Relaxed structures from a DFT study of interstitial Cr inside the layer in free-standing monolayer 2H-WSe2

They can include metastable forms and reference structures, such as a clean host or a free molecule. Learned potentials proposed many of the starting structures, and made any amorphous part.

A slab (CrSe162W81, charge +1, net moment 1 μB), relaxed in r2SCAN+rVV10:
244
Lattice="29.6926 0 0 -14.8463 25.7145 0 0 0 19" pbc="T T F"
Se 0.005 2.091 7.743
Se -11.382 21.815 7.744
Se 11.344 21.787 7.696
Se 9.908 1.91 7.844
Se 13.201 1.909 7.842
Se 16.493 1.909 7.84
Se 19.787 1.911 7.839
Se 23.085 1.912 7.845
Se 26.391 1.931 7.844
Se 4.963 4.781 7.845
Se 8.258 4.768 7.844
Se 11.553 4.765 7.843
Se 14.848 4.765 7.841
Se 18.142 4.765 7.842
Se 21.438 4.768 7.842
Se 24.733 4.779 7.842
Se -3.308 7.648 7.843
Se 0.001 7.648 7.845
Se 3.309 7.648 7.843
Se 6.607 7.627 7.844
Se 9.904 7.62 7.842
Se 13.2 7.619 7.842
Se 16.496 7.619 7.842
Se 19.792 7.62 7.843
Se 23.088 7.626 7.845
Se -4.952 10.484 7.844
Se -1.652 10.489 7.845
Se 1.649 10.489 7.844
Se 4.951 10.483 7.841
Se 8.25 10.474 7.841
Se 11.55 10.471 7.841
Se 14.848 10.472 7.842
Se 18.145 10.472 7.844
Se 21.443 10.475 7.845
Se -6.594 13.326 7.844
Se -3.298 13.334 7.844
Se -0.003 13.336 7.843
Se 3.293 13.332 7.841
Se 6.59 13.323 7.838
Se 9.894 13.321 7.839
Se 13.198 13.323 7.839
Se 16.498 13.324 7.842
Se 19.798 13.324 7.846
Se -8.227 16.169 7.844
Se -4.939 16.182 7.845
Se -1.649 16.187 7.843
Se 1.642 16.186 7.84
Se 4.932 16.178 7.837
Se 8.221 16.161 7.832
Se 11.537 16.167 7.833
Se 14.849 16.179 7.845
Se 18.156 16.173 7.843
Se -6.572 19.033 7.846
Se -3.288 19.041 7.844
Se -0.004 19.043 7.841
Se 3.28 19.039 7.837
Se 6.562 19.026 7.831
Se 9.839 18.985 7.829
Se 13.179 19.026 7.833
Se 16.518 19.032 7.845
Se -4.918 21.898 7.844
Se -1.643 21.903 7.841
Se 1.637 21.902 7.838
Se 4.91 21.896 7.832
Se 8.165 21.886 7.829
Se -6.574 24.765 7.846
Se -3.288 24.765 7.844
Se -0.001 24.765 7.841
Se 3.287 24.765 7.839
Se 6.573 24.765 7.832
Se 9.87 24.757 7.832
Se 3.309 1.931 7.859
Se 6.612 1.912 7.855
Se -1.667 4.823 7.853
Se 1.673 4.824 7.854
Se -9.853 19.002 7.853
Se -8.182 21.893 7.854
Se 14.819 21.907 7.883
Se 13.184 24.737 7.883
Se -13.192 24.763 7.919
Se -9.869 24.757 7.859
W 3.359 0.035 9.528
W 9.913 0.006 9.511
W 13.203 0.005 9.509
W 16.491 0.004 9.506
W 19.782 0.004 9.503
W 26.349 0.024 9.494
W 0.019 0.423 9.531
W -1.642 2.916 9.516
W 1.65 2.921 9.52
W 4.96 2.881 9.515
W 8.263 2.866 9.512
W 11.555 2.862 9.509
W 14.848 2.861 9.508
W 18.141 2.861 9.507
W 21.434 2.863 9.506
W 24.74 2.875 9.508
W 6.612 5.724 9.511
W 9.906 5.718 9.509
W 13.201 5.716 9.508
W 16.495 5.716 9.508
W 19.79 5.717 9.509
W 23.085 5.721 9.51
W -3.322 5.752 9.512
W 0.002 5.756 9.515
W 3.326 5.755 9.514
W -4.957 8.584 9.512
W -1.653 8.591 9.513
W 1.654 8.591 9.512
W 4.958 8.586 9.51
W 8.256 8.574 9.509
W 11.552 8.57 9.508
W 14.848 8.57 9.508
W 18.143 8.57 9.51
W 21.439 8.573 9.511
W -3.302 11.434 9.512
W -0.001 11.437 9.511
W 3.301 11.434 9.509
W 6.6 11.426 9.507
W 9.899 11.422 9.506
W 13.198 11.423 9.507
W 16.496 11.423 9.509
W 19.794 11.423 9.511
W 23.092 11.427 9.512
W -8.24 14.272 9.512
W -4.945 14.28 9.512
W -1.649 14.286 9.511
W 1.646 14.285 9.508
W 4.942 14.279 9.506
W 8.238 14.269 9.504
W 11.545 14.272 9.504
W 14.846 14.274 9.507
W 18.147 14.275 9.51
W -9.876 17.104 9.513
W -6.583 17.13 9.513
W -3.292 17.138 9.511
W -0.002 17.14 9.508
W 3.288 17.136 9.505
W 6.579 17.126 9.501
W 9.871 17.098 9.498
W 13.18 17.128 9.5
W 16.509 17.131 9.508
W -11.491 19.977 9.517
W -8.21 19.981 9.516
W -4.929 19.993 9.513
W -1.644 19.998 9.509
W 1.641 19.998 9.506
W 4.924 19.991 9.501
W 8.204 19.974 9.494
W 11.478 19.966 9.486
W 14.845 19.95 9.495
W 12.812 22.636 9.455
W -12.82 22.662 9.532
W -9.841 22.825 9.521
W 9.834 22.815 9.485
W -6.549 22.86 9.515
W -3.282 22.858 9.511
W -0.001 22.859 9.507
W 3.28 22.857 9.504
W 6.546 22.856 9.498
Cr 14.836 23.803 9.489
W -8.221 25.712 9.516
W 8.227 25.707 9.499
Se 14.836 21.92 11.103
Se 13.204 24.745 11.102
Se -13.179 24.771 11.117
Se 3.316 1.938 11.185
Se 6.615 1.914 11.174
Se 9.911 1.911 11.177
Se 13.203 1.909 11.175
Se 16.494 1.908 11.173
Se 19.787 1.907 11.172
Se 23.084 1.905 11.164
Se 26.387 1.919 11.167
Se -1.671 4.825 11.177
Se 1.674 4.83 11.18
Se 4.967 4.784 11.182
Se 8.26 4.77 11.177
Se 11.554 4.766 11.175
Se 14.848 4.764 11.175
Se 18.142 4.763 11.174
Se 21.437 4.764 11.175
Se 24.731 4.776 11.178
Se -3.309 7.648 11.181
Se 6.608 7.629 11.176
Se 9.904 7.622 11.175
Se 13.2 7.619 11.175
Se 16.495 7.618 11.175
Se 19.791 7.619 11.176
Se 23.087 7.625 11.176
Se 0.001 7.651 11.182
Se 3.311 7.651 11.181
Se -4.952 10.483 11.179
Se -1.651 10.49 11.179
Se 1.651 10.491 11.178
Se 4.953 10.485 11.177
Se 8.251 10.476 11.174
Se 11.549 10.473 11.174
Se 14.846 10.472 11.174
Se 18.143 10.472 11.176
Se 21.442 10.474 11.178
Se -6.594 13.326 11.18
Se -3.297 13.334 11.179
Se 0 13.337 11.177
Se 3.296 13.335 11.175
Se 6.592 13.326 11.174
Se 9.894 13.324 11.17
Se 13.195 13.325 11.172
Se 16.494 13.325 11.175
Se 19.796 13.324 11.177
Se -8.228 16.167 11.182
Se -4.937 16.182 11.179
Se -1.646 16.188 11.178
Se 1.645 16.187 11.175
Se 4.935 16.181 11.171
Se 8.224 16.166 11.17
Se 11.536 16.173 11.169
Se 14.841 16.182 11.164
Se 18.151 16.173 11.179
Se -9.852 18.997 11.178
Se -6.57 19.032 11.182
Se -3.285 19.041 11.178
Se 0 19.044 11.175
Se 3.285 19.04 11.171
Se 6.568 19.03 11.167
Se 9.847 18.995 11.157
Se 13.173 19.037 11.154
Se 16.505 19.035 11.167
Se -8.176 21.891 11.181
Se -4.914 21.898 11.182
Se -1.639 21.903 11.177
Se 1.64 21.903 11.174
Se 4.916 21.896 11.17
Se 8.177 21.887 11.157
Se 9.876 24.746 11.153
Se -9.86 24.76 11.185
Se -6.57 24.766 11.182
Se -3.285 24.766 11.176
Se 0.002 24.765 11.174
Se 3.29 24.764 11.17
Se 6.577 24.761 11.168
Se -0.001 2.106 11.303
Se -11.372 21.803 11.304
Se 11.375 21.805 11.254

A slab (CrSe72W36, net moment 2 μB), relaxed in rev-vdW-DF2:
109
Lattice="19.8263 0 0 -9.9132 17.1701 0 0 0 19" pbc="T T F"
Se -0.001 2.128 7.7
Se -6.442 13.262 7.704
Se 6.427 13.255 7.686
Se 3.297 1.925 7.824
Se 6.606 1.906 7.825
Se 9.912 1.91 7.817
Se 13.219 1.908 7.823
Se 16.528 1.928 7.818
Se -1.67 4.836 7.814
Se 1.668 4.835 7.814
Se 4.962 4.775 7.815
Se 8.263 4.766 7.816
Se 11.563 4.767 7.817
Se 14.863 4.776 7.815
Se -3.299 7.64 7.809
Se 3.296 7.638 7.806
Se 6.606 7.621 7.813
Se 9.914 7.629 7.824
Se 13.22 7.622 7.816
Se -0.002 7.653 7.81
Se -4.92 10.454 7.82
Se -1.641 10.488 7.812
Se 1.636 10.487 7.809
Se 4.914 10.45 7.811
Se 8.242 10.481 7.815
Se 11.586 10.483 7.821
Se -3.253 13.342 7.821
Se -0.003 13.348 7.808
Se 3.245 13.341 7.813
Se -4.949 16.203 7.825
Se -1.647 16.219 7.816
Se 1.644 16.22 7.814
Se 4.945 16.206 7.815
Se 9.905 13.351 7.896
Se -8.295 16.237 7.885
Se 8.288 16.23 7.877
W 3.34 0.021 9.505
W 9.913 0.005 9.499
W 16.487 0.02 9.493
W 0.001 0.446 9.498
W -1.639 2.94 9.499
W 1.638 2.94 9.499
W 4.952 2.875 9.5
W 8.262 2.862 9.5
W 11.563 2.862 9.499
W 14.874 2.875 9.499
W 6.612 5.72 9.498
W 9.913 5.719 9.499
W 13.214 5.72 9.5
W -3.321 5.753 9.5
W -0.001 5.764 9.499
W 3.32 5.753 9.499
W -4.944 8.561 9.502
W -1.65 8.591 9.5
W 1.648 8.591 9.499
W 4.942 8.56 9.497
W 8.246 8.578 9.497
W 11.579 8.578 9.501
W -6.546 11.426 9.507
W -3.276 11.43 9.503
W -0.001 11.444 9.5
W 3.275 11.43 9.496
W 6.544 11.425 9.492
W 9.912 11.385 9.499
W -7.893 14.072 9.515
W 7.892 14.07 9.484
W -4.91 14.264 9.506
W -1.624 14.31 9.501
W 1.622 14.31 9.498
W 4.907 14.263 9.493
Cr 9.911 15.258 9.496
W -3.298 17.16 9.501
W 3.297 17.16 9.497
Se 9.913 13.351 11.101
Se -8.289 16.233 11.117
Se 8.294 16.233 11.113
Se 3.297 1.929 11.18
Se 6.606 1.908 11.176
Se 9.913 1.91 11.182
Se 13.219 1.906 11.174
Se 16.529 1.924 11.174
Se -1.669 4.834 11.184
Se 1.669 4.835 11.184
Se 4.962 4.776 11.183
Se 8.262 4.767 11.182
Se 11.562 4.766 11.182
Se 14.864 4.774 11.184
Se -3.298 7.638 11.192
Se 3.298 7.639 11.19
Se 6.605 7.622 11.182
Se 9.911 7.629 11.175
Se 13.219 7.621 11.186
Se 0 7.652 11.189
Se -4.916 10.451 11.188
Se -1.638 10.487 11.19
Se 1.639 10.488 11.187
Se 4.917 10.454 11.179
Se 8.238 10.482 11.178
Se 11.583 10.481 11.184
Se -3.248 13.341 11.186
Se 0.001 13.348 11.191
Se 3.25 13.342 11.179
Se -4.946 16.207 11.184
Se -1.645 16.22 11.185
Se 1.646 16.219 11.183
Se 4.949 16.203 11.173
Se -0.001 2.127 11.297
Se -6.431 13.256 11.314
Se 6.438 13.261 11.294

A slab (CrSe162W81, net moment 2 μB), relaxed in r2SCAN+rVV10:
244
Lattice="29.6926 0 0 -14.8463 25.7145 0 0 0 19" pbc="T T F"
Se 0 2.135 7.721
Se -11.378 21.806 7.734
Se 11.364 21.799 7.707
Se 3.297 1.931 7.842
Se 6.601 1.906 7.842
Se 9.901 1.906 7.834
Se 13.198 1.907 7.833
Se 16.493 1.907 7.832
Se 19.79 1.908 7.831
Se 23.091 1.909 7.837
Se 26.395 1.935 7.836
Se -1.671 4.848 7.832
Se 1.671 4.848 7.832
Se 4.959 4.782 7.831
Se 8.253 4.765 7.833
Se 11.549 4.762 7.833
Se 14.846 4.762 7.832
Se 18.143 4.763 7.832
Se 21.439 4.766 7.832
Se 24.733 4.783 7.83
Se 6.605 7.628 7.832
Se 9.901 7.619 7.832
Se 13.198 7.617 7.832
Se 16.495 7.617 7.833
Se 19.791 7.619 7.833
Se 23.087 7.629 7.833
Se -3.31 7.66 7.829
Se 0 7.666 7.828
Se 3.309 7.659 7.828
Se -4.953 10.489 7.831
Se -1.652 10.499 7.83
Se 1.65 10.499 7.83
Se 4.952 10.489 7.829
Se 8.25 10.475 7.83
Se 11.548 10.471 7.832
Se 14.847 10.471 7.833
Se 18.144 10.472 7.834
Se 21.442 10.476 7.833
Se -6.592 13.327 7.833
Se -3.297 13.339 7.832
Se -0.001 13.343 7.83
Se 3.295 13.338 7.829
Se 6.591 13.326 7.828
Se 9.893 13.322 7.831
Se 13.197 13.324 7.832
Se 16.497 13.324 7.835
Se 19.8 13.323 7.835
Se -8.224 16.166 7.834
Se -4.935 16.182 7.834
Se -1.646 16.19 7.832
Se 1.643 16.19 7.83
Se 4.933 16.181 7.828
Se 8.222 16.164 7.826
Se 11.536 16.167 7.828
Se 14.849 16.181 7.841
Se 18.158 16.169 7.835
Se -9.846 18.995 7.843
Se -6.567 19.029 7.834
Se -3.285 19.041 7.833
Se -0.002 19.045 7.831
Se 3.282 19.041 7.829
Se 6.564 19.027 7.825
Se 9.843 18.99 7.828
Se 13.175 19.024 7.833
Se 16.523 19.026 7.842
Se -8.181 21.884 7.843
Se -4.918 21.896 7.833
Se -1.642 21.903 7.832
Se 1.639 21.903 7.83
Se 4.915 21.896 7.826
Se 8.175 21.883 7.829
Se -9.882 24.747 7.847
Se -6.581 24.76 7.835
Se -3.292 24.763 7.835
Se -0.001 24.764 7.832
Se 3.289 24.763 7.831
Se 6.579 24.762 7.827
Se 9.879 24.752 7.832
Se 14.843 21.885 7.909
Se -13.218 24.784 7.896
Se 13.21 24.781 7.888
W 3.339 0.026 9.506
W 9.907 0.002 9.501
W 13.201 0.003 9.499
W 16.492 0.003 9.497
W 19.785 0.002 9.496
W 26.353 0.025 9.492
W 0 0.447 9.497
W 4.95 2.881 9.5
W 8.254 2.862 9.5
W 11.55 2.859 9.499
W 14.846 2.859 9.498
W 18.142 2.859 9.497
W 21.438 2.862 9.497
W 24.743 2.881 9.496
W -1.638 2.95 9.496
W 1.638 2.95 9.497
W 6.607 5.725 9.498
W 9.901 5.716 9.498
W 13.198 5.714 9.498
W 16.494 5.714 9.498
W 19.791 5.716 9.498
W 23.086 5.725 9.498
W -3.324 5.766 9.497
W 0 5.778 9.497
W 3.324 5.766 9.498
W -4.958 8.592 9.498
W -1.654 8.603 9.498
W 1.654 8.603 9.497
W 4.957 8.592 9.497
W 8.253 8.574 9.497
W 11.549 8.569 9.498
W 14.846 8.568 9.499
W 18.143 8.569 9.499
W 21.439 8.574 9.499
W -6.6 11.429 9.5
W -3.302 11.44 9.499
W 0 11.445 9.498
W 3.301 11.44 9.497
W 6.6 11.429 9.497
W 9.898 11.421 9.497
W 13.196 11.421 9.498
W 16.496 11.421 9.5
W 19.795 11.421 9.5
W -8.237 14.27 9.502
W -4.943 14.281 9.501
W -1.648 14.289 9.499
W 1.647 14.289 9.497
W 4.942 14.281 9.496
W 8.237 14.27 9.496
W 11.542 14.27 9.497
W 14.846 14.273 9.499
W 18.15 14.27 9.501
W -9.87 17.098 9.504
W -6.578 17.127 9.503
W -3.289 17.138 9.5
W 0 17.142 9.498
W 3.289 17.138 9.496
W 6.578 17.126 9.495
W 9.869 17.097 9.494
W 13.177 17.123 9.497
W 16.515 17.123 9.503
W 14.846 19.93 9.5
W -11.474 19.97 9.51
W -8.202 19.971 9.506
W -4.926 19.991 9.502
W -1.642 19.999 9.499
W 1.641 19.999 9.497
W 4.925 19.99 9.495
W 8.202 19.971 9.492
W 11.473 19.969 9.49
W -12.84 22.624 9.521
W 12.839 22.622 9.48
W -9.842 22.805 9.509
W 9.841 22.805 9.49
W -6.55 22.855 9.503
W -3.282 22.856 9.5
W 0 22.859 9.498
W 3.281 22.856 9.496
W 6.549 22.854 9.494
Cr 14.845 23.822 9.501
W -8.231 25.705 9.503
W 8.231 25.705 9.494
Se 14.848 21.885 11.092
Se -13.212 24.782 11.109
Se 13.217 24.784 11.104
Se 3.297 1.936 11.16
Se 6.601 1.909 11.159
Se 9.902 1.908 11.165
Se 13.199 1.907 11.164
Se 16.494 1.907 11.163
Se 19.791 1.907 11.162
Se 23.092 1.906 11.154
Se 26.396 1.932 11.153
Se -1.671 4.847 11.162
Se 1.67 4.848 11.162
Se 4.959 4.784 11.166
Se 8.253 4.766 11.164
Se 11.549 4.763 11.164
Se 14.846 4.762 11.164
Se 18.143 4.762 11.163
Se 21.44 4.765 11.163
Se 24.734 4.782 11.164
Se 6.604 7.629 11.163
Se 9.9 7.619 11.164
Se 13.197 7.617 11.164
Se 16.494 7.617 11.164
Se 19.792 7.618 11.164
Se 23.088 7.628 11.164
Se -3.309 7.659 11.167
Se 0 7.666 11.167
Se 3.309 7.659 11.167
Se -4.952 10.488 11.167
Se -1.651 10.499 11.166
Se 1.651 10.499 11.165
Se 4.952 10.489 11.165
Se 8.249 10.475 11.163
Se 11.547 10.471 11.163
Se 14.845 10.471 11.164
Se 18.144 10.471 11.166
Se 21.443 10.474 11.166
Se -6.591 13.326 11.169
Se -3.295 13.338 11.167
Se 0 13.342 11.166
Se 3.296 13.338 11.164
Se 6.591 13.327 11.164
Se 9.892 13.322 11.162
Se 13.195 13.324 11.163
Se 16.495 13.323 11.166
Se 19.8 13.321 11.167
Se -8.222 16.163 11.172
Se -4.933 16.181 11.169
Se -1.644 16.19 11.167
Se 1.645 16.19 11.165
Se 4.934 16.182 11.163
Se 8.223 16.165 11.164
Se 11.533 16.169 11.164
Se 14.844 16.18 11.158
Se 18.157 16.167 11.171
Se -9.843 18.99 11.17
Se -6.564 19.027 11.173
Se -3.282 19.041 11.168
Se 0.001 19.045 11.166
Se 3.284 19.041 11.163
Se 6.566 19.028 11.163
Se 9.845 18.994 11.156
Se 13.169 19.026 11.158
Se 16.518 19.024 11.166
Se -8.176 21.884 11.169
Se -4.915 21.896 11.171
Se -1.639 21.903 11.167
Se 1.641 21.903 11.165
Se 4.917 21.896 11.164
Se 8.179 21.884 11.155
Se 9.881 24.748 11.151
Se -9.879 24.752 11.165
Se -6.579 24.762 11.17
Se -3.29 24.764 11.165
Se 0.001 24.764 11.164
Se 3.291 24.763 11.162
Se 6.581 24.761 11.162
Se -0.001 2.135 11.272
Se -11.365 21.798 11.293
Se 11.375 21.805 11.266

A slab (CrSe72W36, charge -1, net moment 3 μB), relaxed in r2SCAN+rVV10:
109
Lattice="19.7951 0 0 -9.8975 17.143 0 0 0 19" pbc="T T F"
Se 0 2.113 7.718
Se -6.418 13.229 7.718
Se 6.418 13.229 7.718
Se 3.295 1.925 7.837
Se 6.596 1.903 7.841
Se 9.898 1.907 7.834
Se 13.199 1.903 7.841
Se 16.5 1.925 7.837
Se -1.664 4.823 7.832
Se 1.665 4.823 7.832
Se 4.954 4.769 7.832
Se 8.25 4.761 7.834
Se 11.545 4.761 7.834
Se 14.841 4.769 7.832
Se -3.29 7.624 7.824
Se 0 7.637 7.826
Se 3.291 7.624 7.824
Se 6.595 7.611 7.832
Se 9.898 7.622 7.841
Se 13.2 7.611 7.832
Se -4.904 10.433 7.832
Se 4.904 10.433 7.832
Se -1.634 10.467 7.826
Se 1.634 10.467 7.826
Se 8.229 10.47 7.837
Se 11.567 10.47 7.837
Se -3.239 13.316 7.832
Se 0 13.323 7.824
Se 3.239 13.316 7.832
Se -4.933 16.177 7.837
Se -1.641 16.192 7.832
Se 1.641 16.192 7.832
Se 4.934 16.177 7.837
Se 9.898 13.333 7.901
Se -8.247 16.191 7.901
Se 8.248 16.191 7.901
W 3.344 0.026 9.5
W 9.898 0.003 9.499
W 16.452 0.026 9.5
W 0 0.44 9.5
W -1.634 2.935 9.5
W 1.634 2.935 9.5
W 4.945 2.873 9.5
W 8.25 2.858 9.499
W 11.545 2.858 9.499
W 14.851 2.873 9.5
W -3.313 5.743 9.499
W 3.313 5.743 9.499
W 6.601 5.713 9.499
W 9.898 5.712 9.499
W 13.194 5.713 9.499
W 0 5.754 9.499
W -4.931 8.545 9.499
W 4.931 8.545 9.499
W -1.644 8.574 9.499
W 1.645 8.574 9.499
W 8.232 8.567 9.5
W 11.563 8.567 9.5
W -6.523 11.403 9.5
W -3.265 11.409 9.499
W 0 11.423 9.499
W 3.265 11.409 9.499
W 6.523 11.403 9.5
W 9.898 11.377 9.5
W -7.866 14.066 9.5
W 7.867 14.066 9.5
W -4.889 14.233 9.5
W 4.889 14.233 9.5
W -1.618 14.283 9.499
W 1.618 14.283 9.499
Cr 9.898 15.238 9.502
W -3.287 17.132 9.5
W 3.288 17.132 9.5
Se 9.898 13.332 11.1
Se -8.246 16.191 11.1
Se 8.247 16.191 11.1
Se 3.295 1.925 11.162
Se 6.596 1.904 11.158
Se 9.898 1.907 11.165
Se 13.199 1.904 11.158
Se 16.5 1.925 11.162
Se -1.665 4.823 11.167
Se 1.665 4.823 11.167
Se 4.954 4.769 11.167
Se 8.25 4.761 11.165
Se 11.545 4.761 11.165
Se 14.841 4.769 11.167
Se -3.29 7.624 11.175
Se 0 7.637 11.172
Se 3.29 7.624 11.175
Se 6.595 7.611 11.167
Se 9.898 7.622 11.158
Se 13.201 7.611 11.167
Se -4.903 10.433 11.167
Se 4.904 10.433 11.167
Se -1.634 10.467 11.172
Se 1.634 10.467 11.172
Se 8.228 10.47 11.162
Se 11.567 10.47 11.162
Se -3.239 13.316 11.167
Se 0 13.323 11.175
Se 3.239 13.316 11.167
Se -4.933 16.177 11.162
Se -1.641 16.192 11.167
Se 1.641 16.192 11.167
Se 4.933 16.177 11.162
Se 0 2.114 11.282
Se -6.417 13.229 11.282
Se 6.417 13.229 11.282

A slab (CrSe72W36, charge -1, net moment 3 μB), relaxed in rev-vdW-DF2:
109
Lattice="19.8263 0 0 -9.9132 17.1701 0 0 0 19" pbc="T T F"
Se 0.002 2.119 7.699
Se -6.423 13.247 7.699
Se 6.427 13.248 7.699
Se 3.299 1.925 7.821
Se 6.607 1.905 7.826
Se 9.915 1.909 7.818
Se 13.223 1.905 7.826
Se 16.53 1.925 7.821
Se -1.666 4.83 7.815
Se 1.67 4.83 7.815
Se 4.963 4.775 7.816
Se 8.265 4.767 7.818
Se 11.565 4.767 7.818
Se 14.867 4.775 7.816
Se -3.293 7.635 7.808
Se 0.002 7.648 7.81
Se 3.297 7.635 7.808
Se 6.607 7.623 7.816
Se 9.915 7.634 7.826
Se 13.223 7.623 7.816
Se -4.909 10.447 7.815
Se 4.913 10.448 7.815
Se -1.634 10.483 7.81
Se 1.638 10.483 7.81
Se 8.244 10.488 7.821
Se 11.587 10.488 7.821
Se -3.241 13.336 7.815
Se 0.002 13.343 7.808
Se 3.245 13.336 7.815
Se -4.942 16.2 7.821
Se -1.642 16.216 7.816
Se 1.646 16.216 7.816
Se 4.946 16.2 7.821
Se 9.915 13.365 7.891
Se -8.269 16.209 7.89
Se 8.273 16.209 7.891
W 3.348 0.023 9.5
W 9.915 0.002 9.5
W 16.482 0.023 9.5
W 0.002 0.449 9.5
W -1.636 2.94 9.5
W 1.639 2.94 9.5
W 4.953 2.876 9.5
W 8.264 2.861 9.5
W 11.566 2.861 9.5
W 14.877 2.876 9.5
W 6.613 5.721 9.5
W 9.915 5.721 9.5
W 13.217 5.721 9.5
W -3.316 5.752 9.5
W 0.002 5.763 9.5
W 3.32 5.752 9.5
W -4.936 8.557 9.5
W -1.645 8.587 9.5
W 1.649 8.587 9.5
W 4.94 8.557 9.5
W 8.247 8.581 9.5
W 11.583 8.581 9.5
W -6.531 11.419 9.5
W -3.268 11.425 9.5
W 0.002 11.44 9.5
W 3.271 11.426 9.5
W 6.535 11.419 9.5
W 9.915 11.398 9.5
W -7.869 14.082 9.5
W 7.873 14.083 9.5
W -4.893 14.255 9.5
W -1.618 14.305 9.5
W 1.622 14.305 9.5
W 4.897 14.255 9.5
Cr 9.915 15.261 9.5
W -3.292 17.157 9.5
W 3.296 17.157 9.5
Se 9.915 13.365 11.11
Se -8.269 16.209 11.11
Se 8.273 16.21 11.11
Se 3.299 1.925 11.179
Se 6.607 1.905 11.174
Se 9.915 1.909 11.181
Se 13.223 1.905 11.174
Se 16.53 1.926 11.179
Se -1.666 4.83 11.184
Se 1.67 4.83 11.184
Se 4.963 4.775 11.184
Se 8.265 4.767 11.181
Se 11.565 4.767 11.181
Se 14.867 4.775 11.184
Se -3.293 7.635 11.192
Se 0.002 7.648 11.19
Se 3.297 7.635 11.192
Se 6.607 7.623 11.184
Se 9.915 7.634 11.174
Se 13.223 7.623 11.184
Se -4.909 10.447 11.185
Se 4.913 10.447 11.184
Se -1.634 10.483 11.19
Se 1.638 10.483 11.19
Se 8.243 10.488 11.179
Se 11.587 10.488 11.179
Se -3.241 13.336 11.184
Se 0.002 13.343 11.192
Se 3.245 13.336 11.185
Se -4.942 16.2 11.179
Se -1.642 16.216 11.184
Se 1.646 16.216 11.184
Se 4.946 16.2 11.179
Se 0.002 2.119 11.301
Se -6.423 13.247 11.301
Se 6.427 13.248 11.301
